Relaxed structures from a DFT study of gaseous In(NEtMe)2; name: bis(ethylmethylamido)indium

They can include metastable forms and fragments. An ion may have rearranged or come apart. Learned potentials proposed many of the starting structures.

The neutral form of In(NEtMe)2 (6 C, 16 H, 1 In and 2 N atoms, doublet), relaxed in ωB97X-D3(BJ):
25
pbc="F F F"
In 0.441 0.585 -0.667
C 2.421 2.15 1.463
C 1.053 1.912 2.086
N 0.28 0.917 1.372
C -1.004 0.661 1.999
H 2.331 2.581 0.451
H 2.983 1.205 1.385
H 3.016 2.852 2.068
H 0.509 2.878 2.163
H 1.191 1.566 3.132
H -0.865 0.239 3.015
H -1.624 1.575 2.112
H -1.583 -0.069 1.412
C -1.213 -0.545 -3.296
C -0.885 -1.686 -2.344
N -0.505 -1.222 -1.025
C -0.242 -2.318 -0.108
H -0.324 0.078 -3.495
H -1.571 -0.928 -4.264
H -1.998 0.102 -2.872
H -1.778 -2.338 -2.244
H -0.097 -2.328 -2.794
H 0.079 -1.933 0.872
H -1.158 -2.921 0.053
H 0.542 -3.013 -0.474

The cation of In(NEtMe)2 (6 C, 16 H, 1 In and 2 N atoms, charge +1, singlet), relaxed in ωB97X-D3(BJ):
25
pbc="F F F"
In -0.212 -0.289 0.296
C 1.895 1.574 1.003
C 0.697 1.999 1.836
N -0.475 1.196 1.499
C -1.686 1.443 2.273
H 1.694 1.69 -0.079
H 2.186 0.526 1.218
H 2.785 2.182 1.221
H 0.468 3.063 1.65
H 0.928 1.897 2.912
H -1.527 1.247 3.348
H -2.002 2.493 2.155
H -2.512 0.805 1.927
C -0.791 -0.079 -2.535
C -0.34 -1.516 -2.331
N 0.074 -1.734 -0.948
C 0.468 -3.09 -0.585
H 0.022 0.635 -2.303
H -1.086 0.116 -3.576
H -1.682 0.157 -1.918
H -1.157 -2.211 -2.595
H 0.51 -1.742 -3
H 0.779 -3.142 0.469
H -0.36 -3.805 -0.734
H 1.323 -3.414 -1.202

The anion of In(NEtMe)2 (6 C, 16 H, 1 In and 2 N atoms, charge -1, singlet), relaxed in ωB97X-D3(BJ):
25
pbc="F F F"
In -1.943 -0.593 1.31
C 0.399 2.122 -1.302
C -0.097 1.744 0.105
N -1.423 1.186 0.162
C -2.448 2.161 -0.095
H -0.239 2.897 -1.76
H 0.385 1.242 -1.965
H 1.432 2.515 -1.27
H -0.019 2.664 0.741
H 0.607 1.015 0.541
H -2.333 3.089 0.522
H -2.502 2.507 -1.155
H -3.443 1.74 0.143
C 2.091 -1.359 -0.366
C 0.571 -1.597 -0.422
N -0.092 -1.651 0.855
C 0.214 -2.848 1.59
H 2.607 -2.172 0.172
H 2.524 -1.301 -1.381
H 2.313 -0.416 0.16
H 0.111 -0.792 -1.019
H 0.406 -2.542 -1.002
H 1.254 -2.892 1.989
H 0.082 -3.78 0.982
H -0.457 -2.94 2.464
